Crystal record: ZnCuGaAl (Cmme)

This crystal was modelled from IrCuGaAl (Cmme; itself a constructed crystal) by replacing Ir by Zn.

We optimised the atoms and lattice with plane-wave r2SCAN, keeping the symmetry. For comparison we relaxed it with PBEsol.

Computing times, on virtual CPUs of a shared AMD EPYC server
Method | k-points | One run
r2SCAN | 9×9×7 | 76 s on 1 CPU
PBEsol | 9×9×7 | 50 s on 1 CPU
r2SCAN+SOC | 9×9×7 | 90 s on 2 CPUs
HSE06 | 7×7×6 | 67 s on 4 CPUs
HSE12s+SOC | 7×7×6 | 2.6 min on 16 CPUs
One run is the wall time to compute the 8-atom cell from scratch, at fixed geometry with those k-points, plus any analysis of its bands, orbitals and charges, which differs between methods.

The resistivity is only the part that phonons cause in a perfect, ordered crystal, by the Boltzmann equation with harmonic phonons and no thermal expansion. In tests, half of 74 compounds measured 1.1 to 2 times r2SCAN's value, or 1.2 to 2.1 times PBEsol's, in part from their defects. A quarter measured more, carbides often several times as much, and a few about a third less than was computed. The mean over directions is the inverse of the mean conductivity, and is near a polycrystal's value.

The crystal is orthorhombic (Cmme). Its primitive cell in JSON:
{"lattice_angstrom": [[2.8613, -3.793, 0.0], [2.8613, 3.793, 0.0], [0.0, 0.0, 5.2933]], "species": ["Al", "Al", "Cu", "Cu", "Ga", "Ga", "Zn", "Zn"], "fractional": [[0.25, 0.75, 0.7643], [0.75, 0.25, 0.2357], [0.75, 0.75, 0.0], [0.25, 0.25, 0.0], [0.75, 0.75, 0.5], [0.25, 0.25, 0.5], [0.25, 0.75, 0.2461], [0.75, 0.25, 0.7539]]}

At 0 K, r2SCAN finds no imaginary vibration in a supercell of 144 atoms, though PBEsol finds it unstable against strain.

Property | Method and value
Formation energy (eV/atom) | r2SCAN gives 0.009, PBEsol gives −0.021
Volume per atom (Å³) | r2SCAN gives 14.36, PBEsol gives 14.27
Resistivity from phonons at 300 K (mean over directions), in μΩ cm | r2SCAN gives 6.9, PBEsol gives 6.7

It has no band gap in r2SCAN. It has none in HSE06 or HSE12s+SOC either.